Relaxed structures: I4/mmm Ba4As2O(001) on P63/mmc MoTe2(0001)

5 cells of Ba4As2O(001) on 12 of MoTe2(0001), with [1-10] along [11-20]; the film is strained by +1.5% and −2.4% in the plane and +0.4% along its normal. The learned potential PET-MAD placed the film on the substrate, for up to three pairs of terminations. DFT then relaxed up to 6 Å on each side of the interface, with the rest of the substrate held and the rest of the film rigid, and the same atoms of each slab alone.

The interface (30 As, 60 Ba, 48 Mo, 15 O and 96 Te atoms), relaxed in r2SCAN+rVV10:
249
Lattice="7.0916 0 0 -3.5458 18.4246 0 0 0 64.8" pbc="T T F"
Te 1.768 1.024 6.558
Te 5.314 1.024 6.558
Te -0.005 4.094 6.558
Te 3.541 4.094 6.558
Te 1.768 7.165 6.558
Te 5.314 7.165 6.558
Te -0.005 10.236 6.558
Te 3.541 10.236 6.558
Te -1.778 13.307 6.558
Te 1.768 13.307 6.558
Te -0.005 16.378 6.558
Te 3.541 16.378 6.558
Mo -0.007 2.048 8.348
Mo 3.539 2.048 8.348
Mo 1.766 5.119 8.348
Mo 5.312 5.119 8.348
Mo -0.007 8.19 8.348
Mo 3.539 8.19 8.348
Mo -1.78 11.26 8.348
Mo 1.766 11.26 8.348
Mo -0.007 14.331 8.348
Mo 3.539 14.331 8.348
Mo -1.78 17.402 8.348
Mo 1.766 17.402 8.348
Te 1.767 1.024 10.142
Te 5.313 1.024 10.142
Te -0.006 4.094 10.142
Te 3.54 4.094 10.142
Te 1.767 7.165 10.142
Te 5.313 7.165 10.142
Te -0.006 10.236 10.142
Te 3.54 10.236 10.142
Te -1.779 13.307 10.142
Te 1.767 13.307 10.142
Te -0.006 16.377 10.142
Te 3.54 16.377 10.142
Te 0 2.047 13.62
Te 3.546 2.047 13.62
Te 1.773 5.118 13.62
Te 5.319 5.118 13.62
Te 0 8.189 13.62
Te 3.546 8.189 13.62
Te -1.773 11.259 13.62
Te 1.773 11.259 13.62
Te 0 14.33 13.62
Te 3.546 14.33 13.62
Te -1.773 17.401 13.62
Te 1.773 17.401 13.62
Mo 1.773 1.024 15.415
Mo 5.319 1.024 15.415
Mo 0 4.094 15.415
Mo 3.546 4.094 15.415
Mo 1.773 7.165 15.415
Mo 5.319 7.165 15.415
Mo 0 10.236 15.415
Mo 3.546 10.236 15.415
Mo -1.773 13.307 15.415
Mo 1.773 13.307 15.415
Mo 0 16.377 15.415
Mo 3.546 16.377 15.415
Te 0 2.047 17.21
Te 3.546 2.047 17.21
Te 1.773 5.118 17.21
Te 5.319 5.118 17.21
Te 0 8.189 17.21
Te 3.546 8.189 17.21
Te -1.773 11.259 17.21
Te 1.773 11.259 17.21
Te 0 14.33 17.21
Te 3.546 14.33 17.21
Te -1.773 17.401 17.21
Te 1.773 17.401 17.21
Te 1.773 1.024 20.739
Te 5.319 1.024 20.739
Te 0 4.094 20.739
Te 3.546 4.094 20.739
Te 1.773 7.165 20.739
Te 5.319 7.165 20.739
Te 0 10.236 20.739
Te 3.546 10.236 20.739
Te -1.773 13.307 20.739
Te 1.773 13.307 20.739
Te 0 16.377 20.739
Te 3.546 16.377 20.739
Mo 0 2.047 22.535
Mo 3.546 2.047 22.535
Mo 1.773 5.118 22.535
Mo 5.319 5.118 22.535
Mo 0 8.189 22.535
Mo 3.546 8.189 22.535
Mo -1.773 11.259 22.535
Mo 1.773 11.259 22.535
Mo 0 14.33 22.535
Mo 3.546 14.33 22.535
Mo -1.773 17.401 22.535
Mo 1.773 17.401 22.535
Te 1.773 1.024 24.33
Te 5.319 1.024 24.33
Te 0 4.094 24.33
Te 3.546 4.094 24.33
Te 1.773 7.165 24.33
Te 5.319 7.165 24.33
Te 0 10.236 24.33
Te 3.546 10.236 24.33
Te -1.773 13.307 24.33
Te 1.773 13.307 24.33
Te 0 16.377 24.33
Te 3.546 16.377 24.33
Te -0.006 2.034 27.846
Te 3.539 2.021 27.811
Te 1.768 5.117 27.78
Te 5.314 5.119 27.785
Te -0.007 8.212 27.835
Te 3.539 8.209 27.778
Te -1.781 11.268 27.866
Te 1.775 11.268 27.865
Te -0.004 14.326 27.897
Te 3.541 14.334 27.888
Te -1.778 17.381 27.874
Te 1.773 17.381 27.876
Mo 1.787 1.022 29.638
Mo 5.291 1.024 29.639
Mo -0.001 4.123 29.599
Mo 3.539 4.087 29.569
Mo 1.81 7.156 29.58
Mo 5.266 7.161 29.583
Mo 3.542 10.195 29.643
Mo -0.001 10.257 29.654
Mo -1.79 13.297 29.681
Mo 1.779 13.294 29.682
Mo -0.004 16.386 29.678
Mo 3.545 16.378 29.692
Te -0.008 8.132 31.338
Te -0.007 2.09 31.38
Te 3.538 2.078 31.424
Te 1.777 5.124 31.383
Te 5.307 5.125 31.375
Te 3.537 8.158 31.441
Te -1.793 11.226 31.463
Te 1.792 11.229 31.464
Te -0.005 14.31 31.459
Te 3.539 14.337 31.482
Te -1.78 17.427 31.478
Te 1.778 17.428 31.473
Ba 3.589 4.364 34.51
Ba 0.09 16.133 34.546
Ba 0.177 9.428 34.578
Ba 3.685 12.508 34.685
Ba 0.11 1.131 34.818
As 0.122 4.669 35.272
As 3.662 9.098 35.284
As 3.651 1.115 35.416
As 0.126 12.616 35.389
As 3.67 16.054 35.422
O 3.649 4.97 37.02
Ba 5.439 6.861 37.101
O 0.132 8.748 37.073
Ba 1.893 6.864 37.283
O 0.111 1.338 37.562
Ba 1.895 3.161 37.728
Ba 5.44 3.203 37.709
Ba -1.629 14.221 37.742
Ba 1.912 14.266 37.722
Ba -1.667 10.518 37.771
Ba 1.887 10.568 37.779
O 3.672 12.375 37.804
Ba -1.674 17.862 37.776
Ba 1.867 17.903 37.777
O 0.119 16.07 38.06
As 3.664 1.33 40.079
As 0.118 5.015 40.079
As 3.664 8.7 40.079
As 0.118 12.384 40.079
As 3.664 16.069 40.079
Ba 0.118 1.33 40.76
Ba 3.664 5.015 40.76
Ba 0.118 8.7 40.76
Ba 3.664 12.384 40.76
Ba 0.118 16.069 40.76
Ba 3.664 1.33 43.353
Ba 0.118 5.015 43.353
Ba 3.664 8.7 43.353
Ba 0.118 12.384 43.353
Ba 3.664 16.069 43.353
As 0.118 1.33 44.035
As 3.664 5.015 44.035
As 0.118 8.7 44.035
As 3.664 12.384 44.035
As 0.118 16.069 44.035
O 3.664 1.33 46.386
Ba 1.891 3.172 46.386
Ba 5.437 3.172 46.386
O 0.118 5.015 46.386
Ba 1.891 6.857 46.386
Ba 5.437 6.857 46.386
O 3.664 8.7 46.386
Ba -1.654 10.542 46.386
Ba 1.891 10.542 46.386
O 0.118 12.384 46.386
Ba -1.654 14.227 46.386
Ba 1.891 14.227 46.386
O 3.664 16.069 46.386
Ba -1.654 17.912 46.386
Ba 1.891 17.912 46.386
As 0.118 1.33 48.738
As 3.664 5.015 48.738
As 0.118 8.7 48.738
As 3.664 12.384 48.738
As 0.118 16.069 48.738
Ba 3.664 1.33 49.419
Ba 0.118 5.015 49.419
Ba 3.664 8.7 49.419
Ba 0.118 12.384 49.419
Ba 3.664 16.069 49.419
Ba 0.118 1.33 52.012
Ba 3.664 5.015 52.012
Ba 0.118 8.7 52.012
Ba 3.664 12.384 52.012
Ba 0.118 16.069 52.012
As 3.664 1.33 52.694
As 0.118 5.015 52.694
As 3.664 8.7 52.694
As 0.118 12.384 52.694
As 3.664 16.069 52.694
Ba 1.9 3.169 55.197
Ba 5.442 3.175 55.197
Ba 1.896 6.86 55.197
Ba 5.446 6.854 55.197
Ba -1.65 10.545 55.197
Ba 1.9 10.539 55.197
Ba -1.646 14.224 55.197
Ba 1.896 14.23 55.197
Ba -1.65 17.915 55.197
Ba 1.9 17.909 55.197
O 0.128 1.334 55.62
O 3.674 5.019 55.62
O 0.128 8.704 55.62
O 3.674 12.389 55.62
O 0.128 16.073 55.62
As 3.672 1.317 57.449
As 0.127 5.001 57.449
As 3.672 8.687 57.449
As 0.127 12.371 57.449
As 3.672 16.056 57.449
Ba 0.121 1.35 58.187
Ba 3.667 5.035 58.187
Ba 0.121 8.72 58.187
Ba 3.667 12.405 58.187
Ba 0.121 16.09 58.187

The strained slab of I4/mmm Ba4As2O(001) alone (30 As, 60 Ba and 15 O atoms), relaxed in r2SCAN+rVV10:
105
Lattice="7.0916 0 0 -3.5458 18.4246 0 0 0 38.4" pbc="T T F"
Ba 0.122 1.322 7.454
Ba 3.639 5.015 7.464
Ba 0.134 8.684 7.465
Ba 3.645 12.406 7.46
Ba 0.11 16.068 7.459
As 3.654 1.322 8.117
As 0.116 5.016 8.131
As 3.657 8.679 8.14
As 0.116 12.372 8.132
As 3.655 16.051 8.116
O 0.111 1.317 9.997
O 3.661 5.001 10.012
O 0.111 8.691 10.013
O 3.663 12.386 10.006
O 0.107 16.067 10.004
Ba 1.981 3.069 10.397
Ba 5.538 3.261 10.383
Ba 1.854 6.816 10.408
Ba 5.395 6.883 10.395
Ba -1.705 10.495 10.384
Ba 1.849 10.575 10.393
Ba -1.551 14.119 10.399
Ba 1.981 14.318 10.395
Ba -1.792 17.784 10.395
Ba 1.755 18.025 10.386
As 3.655 1.321 12.892
As 0.109 5.006 12.892
As 3.655 8.691 12.892
As 0.109 12.376 12.892
As 3.655 16.06 12.892
Ba 0.109 1.321 13.573
Ba 3.655 5.006 13.573
Ba 0.109 8.691 13.573
Ba 3.655 12.376 13.573
Ba 0.109 16.06 13.573
Ba 3.655 1.321 16.166
Ba 0.109 5.006 16.166
Ba 3.655 8.691 16.166
Ba 0.109 12.376 16.166
Ba 3.655 16.06 16.166
As 0.109 1.321 16.847
As 3.655 5.006 16.847
As 0.109 8.691 16.847
As 3.655 12.376 16.847
As 0.109 16.06 16.847
O 3.655 1.321 19.199
Ba 1.882 3.163 19.199
Ba 5.428 3.163 19.199
O 0.109 5.006 19.199
Ba 1.882 6.848 19.199
Ba 5.428 6.848 19.199
O 3.655 8.691 19.199
Ba -1.663 10.533 19.199
Ba 1.882 10.533 19.199
O 0.109 12.376 19.199
Ba -1.663 14.218 19.199
Ba 1.882 14.218 19.199
O 3.655 16.06 19.199
Ba -1.663 17.903 19.199
Ba 1.882 17.903 19.199
As 0.109 1.321 21.551
As 3.655 5.006 21.551
As 0.109 8.691 21.551
As 3.655 12.376 21.551
As 0.109 16.06 21.551
Ba 3.655 1.321 22.232
Ba 0.109 5.006 22.232
Ba 3.655 8.691 22.232
Ba 0.109 12.376 22.232
Ba 3.655 16.06 22.232
Ba 0.109 1.321 24.825
Ba 3.655 5.006 24.825
Ba 0.109 8.691 24.825
Ba 3.655 12.376 24.825
Ba 0.109 16.06 24.825
As 3.655 1.321 25.506
As 0.109 5.006 25.506
As 3.655 8.691 25.506
As 0.109 12.376 25.506
As 3.655 16.06 25.506
Ba 1.891 3.16 28.01
Ba 5.433 3.166 28.01
Ba 5.437 6.845 28.01
Ba 1.887 6.851 28.01
Ba -1.659 10.536 28.01
Ba 1.891 10.53 28.01
Ba -1.655 14.215 28.01
Ba 1.887 14.221 28.01
Ba -1.659 17.906 28.01
Ba 1.891 17.9 28.01
O 0.119 1.325 28.433
O 3.665 5.01 28.433
O 0.119 8.695 28.433
O 3.665 12.38 28.433
O 0.119 16.064 28.433
As 3.663 1.308 30.262
As 0.118 4.992 30.262
As 3.664 8.678 30.262
As 0.118 12.362 30.262
As 3.663 16.047 30.262
Ba 0.112 1.341 30.999
Ba 3.658 5.026 30.999
Ba 0.112 8.711 30.999
Ba 3.658 12.396 30.999
Ba 0.112 16.081 30.999
